Relaxed structures from a DFT study of an adlayer of NH3 on Ir(111)

They can include metastable forms and reference structures, such as a clean host or a free molecule. Learned potentials proposed many of the starting structures, and made any amorphous part.

A slab (H9Ir96N3), relaxed in rev-vdW-DF2 with the first 64 atoms held:
108
Lattice="10.9144 0 0 -5.4572 9.4522 0 0 0 27.5" pbc="T T F"
Ir 1.364 0.788 6
Ir 4.093 0.788 6
Ir 6.822 0.788 6
Ir 9.55 0.788 6
Ir 0 3.151 6
Ir 2.729 3.151 6
Ir 5.457 3.151 6
Ir 8.186 3.151 6
Ir -1.364 5.514 6
Ir 1.364 5.514 6
Ir 4.093 5.514 6
Ir 6.822 5.514 6
Ir -2.729 7.877 6
Ir 0 7.877 6
Ir 2.729 7.877 6
Ir 5.457 7.877 6
Ir 0 0 8.228
Ir 2.729 0 8.228
Ir 5.457 0 8.228
Ir 8.186 0 8.228
Ir -1.364 2.363 8.228
Ir 1.364 2.363 8.228
Ir 4.093 2.363 8.228
Ir 6.822 2.363 8.228
Ir -2.729 4.726 8.228
Ir 0 4.726 8.228
Ir 2.729 4.726 8.228
Ir 5.457 4.726 8.228
Ir -4.093 7.089 8.228
Ir -1.364 7.089 8.228
Ir 1.364 7.089 8.228
Ir 4.093 7.089 8.228
Ir 0 1.575 10.456
Ir 2.729 1.575 10.456
Ir 5.457 1.575 10.456
Ir 8.186 1.575 10.456
Ir -1.364 3.938 10.456
Ir 1.364 3.938 10.456
Ir 4.093 3.938 10.456
Ir 6.822 3.938 10.456
Ir -2.729 6.301 10.456
Ir 0 6.301 10.456
Ir 2.729 6.301 10.456
Ir 5.457 6.301 10.456
Ir -4.093 8.665 10.456
Ir -1.364 8.665 10.456
Ir 1.364 8.665 10.456
Ir 4.093 8.665 10.456
Ir 1.364 0.788 12.684
Ir 4.093 0.788 12.684
Ir 6.822 0.788 12.684
Ir 9.55 0.788 12.684
Ir 0 3.151 12.684
Ir 2.729 3.151 12.684
Ir 5.457 3.151 12.684
Ir 8.186 3.151 12.684
Ir -1.364 5.514 12.684
Ir 1.364 5.514 12.684
Ir 4.093 5.514 12.684
Ir 6.822 5.514 12.684
Ir -2.729 7.877 12.684
Ir 0 7.877 12.684
Ir 2.729 7.877 12.684
Ir 5.457 7.877 12.684
Ir 1.375 2.361 14.892
Ir 4.098 2.368 14.919
Ir 6.823 2.364 14.893
Ir 9.554 2.354 14.892
Ir -2.725 4.733 14.916
Ir 0 4.727 14.895
Ir 2.743 4.721 14.916
Ir 5.457 4.722 14.921
Ir -4.085 7.08 14.923
Ir -1.366 7.081 14.919
Ir 1.374 7.089 14.892
Ir 4.101 7.092 14.922
Ir -2.723 9.445 14.891
Ir 0.005 9.448 14.888
Ir 2.74 9.447 14.92
Ir 5.455 9.442 14.917
Ir 5.483 1.549 17.08
Ir 0.02 1.588 17.076
Ir 2.724 1.551 17.075
Ir 8.188 1.593 17.08
Ir -1.339 3.912 17.077
Ir 1.353 3.929 17.081
Ir 4.1 3.926 17.147
Ir 6.842 3.917 17.08
Ir -2.711 6.295 17.149
Ir 0.036 6.292 17.078
Ir 2.722 6.301 17.081
Ir 5.466 6.291 17.088
Ir -4.068 8.674 17.084
Ir -1.347 8.679 17.077
Ir 1.351 8.653 17.079
Ir 4.1 8.665 17.148
N 4.061 3.846 19.301
N -2.619 6.292 19.302
N 4.064 8.735 19.302
H 3.983 2.864 19.587
H 3.248 4.372 19.637
H -2.542 5.323 19.63
H -1.793 6.826 19.593
H 3.174 9.149 19.599
H 4.845 9.314 19.627
H 4.928 4.25 19.667
H -3.467 6.73 19.673
H 4.147 7.782 19.669

A slab (H12Ir96N4), relaxed in rev-vdW-DF2 with the first 64 atoms held:
112
Lattice="10.9144 0 0 -5.4572 9.4522 0 0 0 27.5" pbc="T T F"
Ir 1.364 0.788 6
Ir 4.093 0.788 6
Ir 6.822 0.788 6
Ir 9.55 0.788 6
Ir 0 3.151 6
Ir 2.729 3.151 6
Ir 5.457 3.151 6
Ir 8.186 3.151 6
Ir -1.364 5.514 6
Ir 1.364 5.514 6
Ir 4.093 5.514 6
Ir 6.822 5.514 6
Ir -2.729 7.877 6
Ir 0 7.877 6
Ir 2.729 7.877 6
Ir 5.457 7.877 6
Ir 0 0 8.228
Ir 2.729 0 8.228
Ir 5.457 0 8.228
Ir 8.186 0 8.228
Ir -1.364 2.363 8.228
Ir 1.364 2.363 8.228
Ir 4.093 2.363 8.228
Ir 6.822 2.363 8.228
Ir -2.729 4.726 8.228
Ir 0 4.726 8.228
Ir 2.729 4.726 8.228
Ir 5.457 4.726 8.228
Ir -4.093 7.089 8.228
Ir -1.364 7.089 8.228
Ir 1.364 7.089 8.228
Ir 4.093 7.089 8.228
Ir 0 1.575 10.456
Ir 2.729 1.575 10.456
Ir 5.457 1.575 10.456
Ir 8.186 1.575 10.456
Ir -1.364 3.938 10.456
Ir 1.364 3.938 10.456
Ir 4.093 3.938 10.456
Ir 6.822 3.938 10.456
Ir -2.729 6.301 10.456
Ir 0 6.301 10.456
Ir 2.729 6.301 10.456
Ir 5.457 6.301 10.456
Ir -4.093 8.665 10.456
Ir -1.364 8.665 10.456
Ir 1.364 8.665 10.456
Ir 4.093 8.665 10.456
Ir 1.364 0.788 12.684
Ir 4.093 0.788 12.684
Ir 6.822 0.788 12.684
Ir 9.55 0.788 12.684
Ir 0 3.151 12.684
Ir 2.729 3.151 12.684
Ir 5.457 3.151 12.684
Ir 8.186 3.151 12.684
Ir -1.364 5.514 12.684
Ir 1.364 5.514 12.684
Ir 4.093 5.514 12.684
Ir 6.822 5.514 12.684
Ir -2.729 7.877 12.684
Ir 0 7.877 12.684
Ir 2.729 7.877 12.684
Ir 5.457 7.877 12.684
Ir 2.734 0.001 14.912
Ir 8.191 0.001 14.911
Ir -1.362 2.358 14.911
Ir 1.374 2.358 14.912
Ir 4.095 2.358 14.912
Ir 6.831 2.358 14.913
Ir -2.723 4.723 14.9
Ir 0.005 4.727 14.911
Ir 2.735 4.722 14.9
Ir 5.463 4.726 14.912
Ir -4.091 7.084 14.912
Ir -1.355 7.084 14.913
Ir 1.367 7.084 14.911
Ir 4.102 7.084 14.912
Ir -5.451 9.448 14.9
Ir 0.006 9.449 14.9
Ir 0.012 1.564 17.077
Ir 2.741 1.568 17.144
Ir 5.471 1.564 17.079
Ir 8.2 1.567 17.148
Ir -1.361 3.937 17.078
Ir 1.38 3.934 17.077
Ir 4.097 3.935 17.078
Ir 6.838 3.933 17.079
Ir -2.715 6.29 17.079
Ir 0.014 6.293 17.148
Ir 2.741 6.29 17.077
Ir 5.47 6.294 17.144
Ir -4.089 8.661 17.078
Ir -1.348 8.659 17.079
Ir 1.368 8.663 17.078
Ir 4.109 8.66 17.077
N 2.742 1.566 19.298
N 8.209 1.564 19.301
N 0.023 6.291 19.301
N 5.471 6.292 19.298
H 2.636 0.598 19.62
H 7.381 1.054 19.625
H 9.066 1.102 19.622
H 3.632 1.958 19.622
H 1.956 2.14 19.62
H 8.182 2.538 19.624
H 5.366 5.324 19.62
H -0.805 5.779 19.625
H 0.88 5.829 19.622
H 6.36 6.686 19.622
H 4.684 6.865 19.62
H -0.005 7.263 19.623

A slab (H12Ir96N4), relaxed in rev-vdW-DF2 with the first 64 atoms held:
112
Lattice="10.9144 0 0 -5.4572 9.4522 0 0 0 27.5" pbc="T T F"
Ir 1.364 0.788 6
Ir 4.093 0.788 6
Ir 6.822 0.788 6
Ir 9.55 0.788 6
Ir 0 3.151 6
Ir 2.729 3.151 6
Ir 5.457 3.151 6
Ir 8.186 3.151 6
Ir -1.364 5.514 6
Ir 1.364 5.514 6
Ir 4.093 5.514 6
Ir 6.822 5.514 6
Ir -2.729 7.877 6
Ir 0 7.877 6
Ir 2.729 7.877 6
Ir 5.457 7.877 6
Ir 0 0 8.228
Ir 2.729 0 8.228
Ir 5.457 0 8.228
Ir 8.186 0 8.228
Ir -1.364 2.363 8.228
Ir 1.364 2.363 8.228
Ir 4.093 2.363 8.228
Ir 6.822 2.363 8.228
Ir -2.729 4.726 8.228
Ir 0 4.726 8.228
Ir 2.729 4.726 8.228
Ir 5.457 4.726 8.228
Ir -4.093 7.089 8.228
Ir -1.364 7.089 8.228
Ir 1.364 7.089 8.228
Ir 4.093 7.089 8.228
Ir 0 1.575 10.456
Ir 2.729 1.575 10.456
Ir 5.457 1.575 10.456
Ir 8.186 1.575 10.456
Ir -1.364 3.938 10.456
Ir 1.364 3.938 10.456
Ir 4.093 3.938 10.456
Ir 6.822 3.938 10.456
Ir -2.729 6.301 10.456
Ir 0 6.301 10.456
Ir 2.729 6.301 10.456
Ir 5.457 6.301 10.456
Ir -4.093 8.665 10.456
Ir -1.364 8.665 10.456
Ir 1.364 8.665 10.456
Ir 4.093 8.665 10.456
Ir 1.364 0.788 12.684
Ir 4.093 0.788 12.684
Ir 6.822 0.788 12.684
Ir 9.55 0.788 12.684
Ir 0 3.151 12.684
Ir 2.729 3.151 12.684
Ir 5.457 3.151 12.684
Ir 8.186 3.151 12.684
Ir -1.364 5.514 12.684
Ir 1.364 5.514 12.684
Ir 4.093 5.514 12.684
Ir 6.822 5.514 12.684
Ir -2.729 7.877 12.684
Ir 0 7.877 12.684
Ir 2.729 7.877 12.684
Ir 5.457 7.877 12.684
Ir 8.19 0.005 14.911
Ir -1.361 2.359 14.921
Ir 1.368 2.368 14.911
Ir 4.096 2.36 14.891
Ir 6.831 2.353 14.91
Ir -2.724 4.722 14.891
Ir 0.011 4.716 14.91
Ir 2.732 4.722 14.921
Ir 5.461 4.731 14.911
Ir -4.089 7.085 14.92
Ir -1.361 7.094 14.911
Ir 1.368 7.086 14.891
Ir 4.103 7.079 14.91
Ir -5.453 9.448 14.891
Ir -2.718 9.442 14.91
Ir 0.004 9.448 14.921
Ir 0.019 1.552 17.079
Ir 2.745 1.571 17.077
Ir 5.451 1.583 17.082
Ir 8.195 1.567 17.141
Ir -1.368 3.947 17.082
Ir 1.373 3.931 17.141
Ir 4.114 3.915 17.078
Ir 6.839 3.932 17.077
Ir -2.71 6.278 17.078
Ir 0.016 6.297 17.077
Ir 2.723 6.309 17.082
Ir 5.466 6.293 17.141
Ir 1.385 8.642 17.078
Ir -4.097 8.673 17.082
Ir -1.355 8.657 17.141
Ir 4.11 8.659 17.077
N 8.189 1.576 19.298
N 1.384 3.915 19.298
N 5.462 6.302 19.298
N -1.345 8.641 19.298
H 3.881 0.13 19.632
H 8.871 0.886 19.63
H 7.246 1.334 19.617
H 8.44 2.519 19.614
H 0.682 3.24 19.618
H 2.318 3.632 19.612
H 1.157 4.858 19.631
H 6.155 5.623 19.63
H 4.523 6.045 19.618
H 5.698 7.249 19.614
H -2.044 7.962 19.618
H -0.41 8.362 19.612

A slab (H12Ir96N4), relaxed in rev-vdW-DF2 with the first 64 atoms held:
112
Lattice="10.9144 0 0 -5.4572 9.4522 0 0 0 27.5" pbc="T T F"
Ir 1.364 0.788 6
Ir 4.093 0.788 6
Ir 6.822 0.788 6
Ir 9.55 0.788 6
Ir 0 3.151 6
Ir 2.729 3.151 6
Ir 5.457 3.151 6
Ir 8.186 3.151 6
Ir -1.364 5.514 6
Ir 1.364 5.514 6
Ir 4.093 5.514 6
Ir 6.822 5.514 6
Ir -2.729 7.877 6
Ir 0 7.877 6
Ir 2.729 7.877 6
Ir 5.457 7.877 6
Ir 0 0 8.228
Ir 2.729 0 8.228
Ir 5.457 0 8.228
Ir 8.186 0 8.228
Ir -1.364 2.363 8.228
Ir 1.364 2.363 8.228
Ir 4.093 2.363 8.228
Ir 6.822 2.363 8.228
Ir -2.729 4.726 8.228
Ir 0 4.726 8.228
Ir 2.729 4.726 8.228
Ir 5.457 4.726 8.228
Ir -4.093 7.089 8.228
Ir -1.364 7.089 8.228
Ir 1.364 7.089 8.228
Ir 4.093 7.089 8.228
Ir 0 1.575 10.456
Ir 2.729 1.575 10.456
Ir 5.457 1.575 10.456
Ir 8.186 1.575 10.456
Ir -1.364 3.938 10.456
Ir 1.364 3.938 10.456
Ir 4.093 3.938 10.456
Ir 6.822 3.938 10.456
Ir -2.729 6.301 10.456
Ir 0 6.301 10.456
Ir 2.729 6.301 10.456
Ir 5.457 6.301 10.456
Ir -4.093 8.665 10.456
Ir -1.364 8.665 10.456
Ir 1.364 8.665 10.456
Ir 4.093 8.665 10.456
Ir 1.364 0.788 12.684
Ir 4.093 0.788 12.684
Ir 6.822 0.788 12.684
Ir 9.55 0.788 12.684
Ir 0 3.151 12.684
Ir 2.729 3.151 12.684
Ir 5.457 3.151 12.684
Ir 8.186 3.151 12.684
Ir -1.364 5.514 12.684
Ir 1.364 5.514 12.684
Ir 4.093 5.514 12.684
Ir 6.822 5.514 12.684
Ir -2.729 7.877 12.684
Ir 0 7.877 12.684
Ir 2.729 7.877 12.684
Ir 5.457 7.877 12.684
Ir 2.734 0.001 14.911
Ir 8.191 0.001 14.911
Ir -1.362 2.358 14.912
Ir 1.374 2.358 14.912
Ir 4.095 2.358 14.91
Ir 6.831 2.358 14.912
Ir -2.722 4.723 14.901
Ir 0.005 4.727 14.911
Ir 2.734 4.722 14.899
Ir 5.463 4.727 14.911
Ir -4.091 7.084 14.912
Ir -1.355 7.084 14.912
Ir 1.367 7.084 14.91
Ir 4.102 7.084 14.912
Ir -5.451 9.449 14.901
Ir 0.006 9.448 14.899
Ir 0.013 1.564 17.079
Ir 2.742 1.568 17.144
Ir 5.471 1.564 17.077
Ir 8.199 1.567 17.147
Ir -1.361 3.935 17.078
Ir 1.38 3.934 17.078
Ir 4.097 3.936 17.077
Ir 6.838 3.933 17.078
Ir -2.716 6.29 17.079
Ir 0.014 6.294 17.144
Ir 2.742 6.29 17.077
Ir 5.47 6.293 17.147
Ir -4.089 8.662 17.078
Ir -1.349 8.66 17.078
Ir 1.368 8.662 17.077
Ir 4.109 8.659 17.078
N 2.75 1.568 19.298
N 8.2 1.562 19.3
N 0.021 6.295 19.298
N 5.472 6.287 19.3
H 2.587 0.609 19.621
H 7.407 0.997 19.621
H 9.085 1.157 19.624
H 3.663 1.907 19.618
H 2.002 2.189 19.622
H 8.107 2.53 19.625
H -0.14 5.335 19.621
H 4.684 5.715 19.621
H 6.36 5.891 19.624
H 0.935 6.634 19.618
H -0.727 6.915 19.622
H 5.37 7.255 19.625

A slab (H12Ir96N4), relaxed in rev-vdW-DF2 with the first 64 atoms held:
112
Lattice="10.9144 0 0 -5.4572 9.4522 0 0 0 27.5" pbc="T T F"
Ir 1.364 0.788 6
Ir 4.093 0.788 6
Ir 6.822 0.788 6
Ir 9.55 0.788 6
Ir 0 3.151 6
Ir 2.729 3.151 6
Ir 5.457 3.151 6
Ir 8.186 3.151 6
Ir -1.364 5.514 6
Ir 1.364 5.514 6
Ir 4.093 5.514 6
Ir 6.822 5.514 6
Ir -2.729 7.877 6
Ir 0 7.877 6
Ir 2.729 7.877 6
Ir 5.457 7.877 6
Ir 0 0 8.228
Ir 2.729 0 8.228
Ir 5.457 0 8.228
Ir 8.186 0 8.228
Ir -1.364 2.363 8.228
Ir 1.364 2.363 8.228
Ir 4.093 2.363 8.228
Ir 6.822 2.363 8.228
Ir -2.729 4.726 8.228
Ir 0 4.726 8.228
Ir 2.729 4.726 8.228
Ir 5.457 4.726 8.228
Ir -4.093 7.089 8.228
Ir -1.364 7.089 8.228
Ir 1.364 7.089 8.228
Ir 4.093 7.089 8.228
Ir 0 1.575 10.456
Ir 2.729 1.575 10.456
Ir 5.457 1.575 10.456
Ir 8.186 1.575 10.456
Ir -1.364 3.938 10.456
Ir 1.364 3.938 10.456
Ir 4.093 3.938 10.456
Ir 6.822 3.938 10.456
Ir -2.729 6.301 10.456
Ir 0 6.301 10.456
Ir 2.729 6.301 10.456
Ir 5.457 6.301 10.456
Ir -4.093 8.665 10.456
Ir -1.364 8.665 10.456
Ir 1.364 8.665 10.456
Ir 4.093 8.665 10.456
Ir 1.364 0.788 12.684
Ir 4.093 0.788 12.684
Ir 6.822 0.788 12.684
Ir 9.55 0.788 12.684
Ir 0 3.151 12.684
Ir 2.729 3.151 12.684
Ir 5.457 3.151 12.684
Ir 8.186 3.151 12.684
Ir -1.364 5.514 12.684
Ir 1.364 5.514 12.684
Ir 4.093 5.514 12.684
Ir 6.822 5.514 12.684
Ir -2.729 7.877 12.684
Ir 0 7.877 12.684
Ir 2.729 7.877 12.684
Ir 5.457 7.877 12.684
Ir 2.732 0.004 14.911
Ir -1.36 2.359 14.891
Ir 1.375 2.353 14.91
Ir 4.097 2.359 14.921
Ir 6.826 2.368 14.911
Ir -2.725 4.722 14.921
Ir 0.003 4.731 14.911
Ir 2.732 4.723 14.891
Ir 5.467 4.716 14.909
Ir -4.089 7.085 14.891
Ir -1.354 7.079 14.91
Ir 1.368 7.085 14.921
Ir 4.097 7.094 14.911
Ir -5.454 9.448 14.921
Ir 0.004 9.449 14.891
Ir 2.738 9.442 14.91
Ir -0.004 1.584 17.082
Ir 2.738 1.567 17.141
Ir 5.478 1.552 17.078
Ir 8.203 1.569 17.077
Ir -1.345 3.915 17.079
Ir 1.381 3.934 17.077
Ir 4.087 3.946 17.082
Ir 6.83 3.93 17.141
Ir -2.733 6.31 17.082
Ir 0.009 6.294 17.141
Ir 2.749 6.278 17.078
Ir 5.474 6.296 17.077
Ir -4.074 8.641 17.078
Ir -1.348 8.66 17.077
Ir 1.359 8.672 17.082
Ir 4.102 8.656 17.141
N 2.747 1.555 19.298
N 6.826 3.937 19.298
N 0.018 6.281 19.298
N 4.1 8.662 19.298
H 9.746 0.166 19.615
H 2.011 0.918 19.619
H 3.665 1.225 19.613
H 2.568 2.509 19.629
H 7.531 3.27 19.628
H 5.892 3.662 19.618
H 7.045 4.887 19.615
H -0.717 5.643 19.619
H 0.937 5.952 19.614
H -0.162 7.235 19.629
H 4.826 8.018 19.627
H 3.175 8.357 19.619

A slab (H15Ir96N5), relaxed in rev-vdW-DF2 with the first 64 atoms held:
116
Lattice="10.9144 0 0 -5.4572 9.4522 0 0 0 27.5" pbc="T T F"
Ir 1.364 0.788 6
Ir 4.093 0.788 6
Ir 6.822 0.788 6
Ir 9.55 0.788 6
Ir 0 3.151 6
Ir 2.729 3.151 6
Ir 5.457 3.151 6
Ir 8.186 3.151 6
Ir -1.364 5.514 6
Ir 1.364 5.514 6
Ir 4.093 5.514 6
Ir 6.822 5.514 6
Ir -2.729 7.877 6
Ir 0 7.877 6
Ir 2.729 7.877 6
Ir 5.457 7.877 6
Ir 0 0 8.228
Ir 2.729 0 8.228
Ir 5.457 0 8.228
Ir 8.186 0 8.228
Ir -1.364 2.363 8.228
Ir 1.364 2.363 8.228
Ir 4.093 2.363 8.228
Ir 6.822 2.363 8.228
Ir -2.729 4.726 8.228
Ir 0 4.726 8.228
Ir 2.729 4.726 8.228
Ir 5.457 4.726 8.228
Ir -4.093 7.089 8.228
Ir -1.364 7.089 8.228
Ir 1.364 7.089 8.228
Ir 4.093 7.089 8.228
Ir 0 1.575 10.456
Ir 2.729 1.575 10.456
Ir 5.457 1.575 10.456
Ir 8.186 1.575 10.456
Ir -1.364 3.938 10.456
Ir 1.364 3.938 10.456
Ir 4.093 3.938 10.456
Ir 6.822 3.938 10.456
Ir -2.729 6.301 10.456
Ir 0 6.301 10.456
Ir 2.729 6.301 10.456
Ir 5.457 6.301 10.456
Ir -4.093 8.665 10.456
Ir -1.364 8.665 10.456
Ir 1.364 8.665 10.456
Ir 4.093 8.665 10.456
Ir 1.364 0.788 12.684
Ir 4.093 0.788 12.684
Ir 6.822 0.788 12.684
Ir 9.55 0.788 12.684
Ir 0 3.151 12.684
Ir 2.729 3.151 12.684
Ir 5.457 3.151 12.684
Ir 8.186 3.151 12.684
Ir -1.364 5.514 12.684
Ir 1.364 5.514 12.684
Ir 4.093 5.514 12.684
Ir 6.822 5.514 12.684
Ir -2.729 7.877 12.684
Ir 0 7.877 12.684
Ir 2.729 7.877 12.684
Ir 5.457 7.877 12.684
Ir 5.467 0.003 14.917
Ir 8.188 0.001 14.917
Ir 1.37 2.359 14.872
Ir 4.102 2.356 14.901
Ir 6.827 2.353 14.944
Ir 9.551 2.357 14.901
Ir -2.72 4.717 14.886
Ir 0.01 4.731 14.911
Ir 2.73 4.732 14.915
Ir 5.459 4.72 14.887
Ir -4.088 7.099 14.898
Ir -1.356 7.087 14.912
Ir 1.371 7.08 14.941
Ir 4.096 7.087 14.91
Ir -5.452 9.445 14.916
Ir -2.724 9.446 14.914
Ir 0.032 1.586 17.073
Ir 2.717 1.582 17.07
Ir 5.449 1.57 17.139
Ir 8.215 1.572 17.14
Ir -1.361 3.935 17.064
Ir 1.374 3.901 17.079
Ir 4.108 3.933 17.07
Ir 6.83 3.97 17.084
Ir -2.733 6.277 17.074
Ir -0.006 6.288 17.142
Ir 2.755 6.289 17.139
Ir 5.486 6.281 17.07
Ir -4.083 8.658 17.135
Ir -1.352 8.661 17.081
Ir 1.375 8.66 17.091
Ir 4.1 8.654 17.083
N 5.247 1.644 19.3
N 8.426 1.639 19.3
N -0.204 6.202 19.303
N 2.961 6.204 19.298
N -4.068 8.684 19.298
H 4.233 1.662 19.466
H 9.441 1.657 19.461
H -1.218 6.144 19.465
H 3.975 6.158 19.46
H 1.287 0.206 19.6
H 6.067 8.111 19.636
H -3.173 8.298 19.616
H 5.655 0.81 19.737
H 8.021 0.803 19.737
H 5.66 2.514 19.657
H 8.015 2.507 19.663
H 2.529 5.345 19.66
H 0.239 5.351 19.668
H 2.576 7.049 19.735
H 0.17 7.053 19.738

A slab (H15Ir96N5), relaxed in rev-vdW-DF2 with the first 64 atoms held:
116
Lattice="10.9144 0 0 -5.4572 9.4522 0 0 0 27.5" pbc="T T F"
Ir 1.364 0.788 6
Ir 4.093 0.788 6
Ir 6.822 0.788 6
Ir 9.55 0.788 6
Ir 0 3.151 6
Ir 2.729 3.151 6
Ir 5.457 3.151 6
Ir 8.186 3.151 6
Ir -1.364 5.514 6
Ir 1.364 5.514 6
Ir 4.093 5.514 6
Ir 6.822 5.514 6
Ir -2.729 7.877 6
Ir 0 7.877 6
Ir 2.729 7.877 6
Ir 5.457 7.877 6
Ir 0 0 8.228
Ir 2.729 0 8.228
Ir 5.457 0 8.228
Ir 8.186 0 8.228
Ir -1.364 2.363 8.228
Ir 1.364 2.363 8.228
Ir 4.093 2.363 8.228
Ir 6.822 2.363 8.228
Ir -2.729 4.726 8.228
Ir 0 4.726 8.228
Ir 2.729 4.726 8.228
Ir 5.457 4.726 8.228
Ir -4.093 7.089 8.228
Ir -1.364 7.089 8.228
Ir 1.364 7.089 8.228
Ir 4.093 7.089 8.228
Ir 0 1.575 10.456
Ir 2.729 1.575 10.456
Ir 5.457 1.575 10.456
Ir 8.186 1.575 10.456
Ir -1.364 3.938 10.456
Ir 1.364 3.938 10.456
Ir 4.093 3.938 10.456
Ir 6.822 3.938 10.456
Ir -2.729 6.301 10.456
Ir 0 6.301 10.456
Ir 2.729 6.301 10.456
Ir 5.457 6.301 10.456
Ir -4.093 8.665 10.456
Ir -1.364 8.665 10.456
Ir 1.364 8.665 10.456
Ir 4.093 8.665 10.456
Ir 1.364 0.788 12.684
Ir 4.093 0.788 12.684
Ir 6.822 0.788 12.684
Ir 9.55 0.788 12.684
Ir 0 3.151 12.684
Ir 2.729 3.151 12.684
Ir 5.457 3.151 12.684
Ir 8.186 3.151 12.684
Ir -1.364 5.514 12.684
Ir 1.364 5.514 12.684
Ir 4.093 5.514 12.684
Ir 6.822 5.514 12.684
Ir -2.729 7.877 12.684
Ir 0 7.877 12.684
Ir 2.729 7.877 12.684
Ir 5.457 7.877 12.684
Ir 2.736 -0.001 14.913
Ir 5.46 0.008 14.911
Ir -1.354 2.361 14.876
Ir 1.377 2.364 14.938
Ir 6.824 2.357 14.901
Ir -2.722 4.728 14.905
Ir 0.006 4.724 14.918
Ir 2.73 4.713 14.908
Ir 5.465 4.718 14.886
Ir -4.084 7.083 14.915
Ir -1.368 7.082 14.898
Ir 1.374 7.085 14.884
Ir 4.101 7.093 14.904
Ir -5.453 9.446 14.912
Ir 2.734 9.447 14.92
Ir 4.095 2.352 14.952
Ir -0.015 1.571 17.08
Ir 2.732 1.556 17.139
Ir 5.491 1.568 17.142
Ir 8.221 1.586 17.072
Ir -1.363 3.908 17.077
Ir 6.828 3.938 17.068
Ir 1.366 3.952 17.143
Ir 4.122 3.964 17.09
Ir -2.716 6.29 17.135
Ir 0.019 6.321 17.072
Ir 2.737 6.3 17.066
Ir 5.46 6.276 17.081
Ir -1.342 8.64 17.078
Ir 1.363 8.635 17.079
Ir -4.087 8.651 17.077
Ir 4.1 8.657 17.14
N 2.615 1.329 19.305
N 5.747 1.621 19.301
N 1.3 4.184 19.304
N -2.696 6.213 19.296
N 4.049 8.625 19.299
H 6.766 1.7 19.428
H 0.88 5.114 19.438
H 3.057 0.422 19.507
H 1.612 1.254 19.517
H 9.601 0.137 19.637
H -2.513 5.241 19.57
H -3.613 6.513 19.64
H -1.953 6.833 19.635
H 4.82 8.04 19.635
H 3.147 8.226 19.583
H 5.414 0.757 19.744
H 5.301 2.461 19.688
H 0.7 3.472 19.737
H 2.249 4.191 19.694
H 3.052 2.079 19.853

A slab (H15Ir96N5), relaxed in rev-vdW-DF2 with the first 64 atoms held:
116
Lattice="10.9144 0 0 -5.4572 9.4522 0 0 0 27.5" pbc="T T F"
Ir 1.364 0.788 6
Ir 4.093 0.788 6
Ir 6.822 0.788 6
Ir 9.55 0.788 6
Ir 0 3.151 6
Ir 2.729 3.151 6
Ir 5.457 3.151 6
Ir 8.186 3.151 6
Ir -1.364 5.514 6
Ir 1.364 5.514 6
Ir 4.093 5.514 6
Ir 6.822 5.514 6
Ir -2.729 7.877 6
Ir 0 7.877 6
Ir 2.729 7.877 6
Ir 5.457 7.877 6
Ir 0 0 8.228
Ir 2.729 0 8.228
Ir 5.457 0 8.228
Ir 8.186 0 8.228
Ir -1.364 2.363 8.228
Ir 1.364 2.363 8.228
Ir 4.093 2.363 8.228
Ir 6.822 2.363 8.228
Ir -2.729 4.726 8.228
Ir 0 4.726 8.228
Ir 2.729 4.726 8.228
Ir 5.457 4.726 8.228
Ir -4.093 7.089 8.228
Ir -1.364 7.089 8.228
Ir 1.364 7.089 8.228
Ir 4.093 7.089 8.228
Ir 0 1.575 10.456
Ir 2.729 1.575 10.456
Ir 5.457 1.575 10.456
Ir 8.186 1.575 10.456
Ir -1.364 3.938 10.456
Ir 1.364 3.938 10.456
Ir 4.093 3.938 10.456
Ir 6.822 3.938 10.456
Ir -2.729 6.301 10.456
Ir 0 6.301 10.456
Ir 2.729 6.301 10.456
Ir 5.457 6.301 10.456
Ir -4.093 8.665 10.456
Ir -1.364 8.665 10.456
Ir 1.364 8.665 10.456
Ir 4.093 8.665 10.456
Ir 1.364 0.788 12.684
Ir 4.093 0.788 12.684
Ir 6.822 0.788 12.684
Ir 9.55 0.788 12.684
Ir 0 3.151 12.684
Ir 2.729 3.151 12.684
Ir 5.457 3.151 12.684
Ir 8.186 3.151 12.684
Ir -1.364 5.514 12.684
Ir 1.364 5.514 12.684
Ir 4.093 5.514 12.684
Ir 6.822 5.514 12.684
Ir -2.729 7.877 12.684
Ir 0 7.877 12.684
Ir 2.729 7.877 12.684
Ir 5.457 7.877 12.684
Ir 0.006 0.001 14.901
Ir 5.47 -0.001 14.94
Ir -1.348 2.356 14.911
Ir 1.365 2.363 14.941
Ir 4.096 2.36 14.913
Ir 6.823 2.352 14.909
Ir -2.72 4.729 14.906
Ir 0.011 4.718 14.921
Ir 2.726 4.717 14.894
Ir 5.47 4.721 14.89
Ir -4.083 7.082 14.911
Ir -1.36 7.086 14.912
Ir 1.366 7.087 14.911
Ir 4.098 7.087 14.873
Ir 2.728 9.45 14.92
Ir -2.724 9.45 14.891
Ir 2.748 1.548 17.084
Ir 0.002 1.556 17.138
Ir 5.464 1.586 17.143
Ir 8.201 1.584 17.08
Ir -1.367 3.931 17.088
Ir 1.382 3.947 17.134
Ir 6.827 3.939 17.068
Ir 4.116 3.957 17.07
Ir -2.725 6.295 17.14
Ir 0.004 6.299 17.081
Ir 2.766 6.295 17.066
Ir 5.444 6.291 17.076
Ir 1.386 8.645 17.136
Ir 4.112 8.635 17.07
Ir -4.076 8.658 17.072
Ir -1.375 8.66 17.086
N -0.064 1.341 19.299
N 5.398 1.79 19.302
N 1.516 4.089 19.3
N -2.807 6.294 19.297
N 1.508 8.488 19.299
H 10.361 0.449 19.45
H 4.913 2.683 19.457
H 2.116 4.906 19.469
H 2.13 7.685 19.465
H -2.231 5.52 19.644
H 7.128 6.165 19.573
H -2.455 7.197 19.633
H 4.858 1.025 19.722
H 0.887 1.266 19.678
H 6.348 1.858 19.686
H -0.598 2.106 19.726
H 1.97 3.255 19.689
H 0.587 4.247 19.707
H 0.578 8.295 19.688
H 1.931 9.328 19.707
